Relaxed crystal structures

LiZn2InS4 (I-4), relaxed in r2SCAN+rVV10:
{"group": "I-4", "cell": {"a": 5.502, "c": 10.946}, "sites": [["Li", "2a", 0, 0, 0], ["In", "2c", 0, 0.5, 0.25], ["Zn", "2b", 0, 0, 0.5], ["Zn", "2d", 0, 0.5, 0.75], ["S", "8g", 0.2651, 0.2436, 0.1213]]}

MgCd2ZnS4 (I-4), relaxed in r2SCAN+rVV10:
{"group": "I-4", "cell": {"a": 5.686, "c": 11.296}, "sites": [["Cd", "2a", 0, 0, 0], ["Cd", "2c", 0, 0.5, 0.25], ["Zn", "2b", 0, 0, 0.5], ["Mg", "2d", 0, 0.5, 0.75], ["S", "8g", 0.2726, 0.2579, 0.1217]]}

CdZnS2 (R32), relaxed in r2SCAN+rVV10:
{"group": "R32", "cell": {"a": 9.821, "c": 11.793}, "sites": [["Zn", "9d", 0.7562, 0, 0], ["Cd", "9e", 0.2519, 0, 0.5], ["S", "9d", 0.2302, 0, 0], ["S", "9e", 0.7325, 0, 0.5]]}

Cs2ZnSnS4 (Fddd), relaxed in r2SCAN+rVV10:
{"group": "Fddd", "origin": 1, "cell": {"a": 6.089, "b": 13.677, "c": 24.243}, "sites": [["Zn", "8a", 0, 0, 0], ["Sn", "8b", 0, 0, 0.5], ["Cs", "16g", 0, 0, 0.3208], ["S", "32h", 0.2479, 0.0945, 0.0538]]}

NaYZn2S4 (P-3m1), relaxed in r2SCAN+rVV10:
{"group": "P-3m1", "cell": {"a": 3.866, "c": 13.007}, "sites": [["Y", "1a", 0, 0, 0], ["Na", "1b", 0, 0, 0.5], ["S", "2d", "1/3", "2/3", 0.1163], ["Zn", "2d", "1/3", "2/3", 0.2939], ["S", "2d", "1/3", "2/3", 0.6425]]}

Mg3Cd3Zn2S8 (R3m), relaxed in r2SCAN+rVV10:
{"group": "R3m", "cell": {"a": 7.996, "c": 19.575}, "sites": [["Zn", "3a", 0, 0, 0.002], ["Zn", "3a", 0, 0, 0.501], ["Cd", "9b", 0.499, 0.501, 0.0023], ["Mg", "9b", 0.5006, 0.4994, 0.5007], ["S", "3a", 0, 0, 0.1229], ["S", "3a", 0, 0, 0.62], ["S", "9b", 0.4953, 0.5047, 0.1311], ["S", "9b", 0.491, 0.509, 0.6253]]}

Mg2Cd5Zn2S9 (C2), relaxed in r2SCAN+rVV10:
{"group": "C2", "cell": {"a": 12.691, "b": 5.708, "c": 12.056, "beta": 108.1}, "sites": [["Cd", "2a", 0, 0, 0], ["Cd", "4c", 0.3371, -0.0045, 0.1172], ["Mg", "4c", 0.668, -0.0024, 0.2271], ["Zn", "4c", 0.0014, -0.0028, 0.3365], ["Cd", "4c", 0.3361, -0.002, 0.4458], ["S", "4c", 0.0077, 0.2375, 0.1807], ["S", "4c", 0.34, 0.2723, 0.282], ["S", "4c", 0.6585, 0.2592, 0.383], ["S", "2b", 0, 0.2194, 0.5], ["S", "4c", 0.6675, 0.235, 0.0604]]}

BaZnS2 (C2/c), relaxed in r2SCAN+rVV10:
{"group": "C2/c", "cell": {"a": 7.042, "b": 11.139, "c": 5.404, "beta": 111.59}, "sites": [["Ba", "4e", 0, 0.358, 0.25], ["Zn", "4e", 0, 0.986, 0.25], ["S", "8f", 0.2168, 0.114, 0.1306]]}
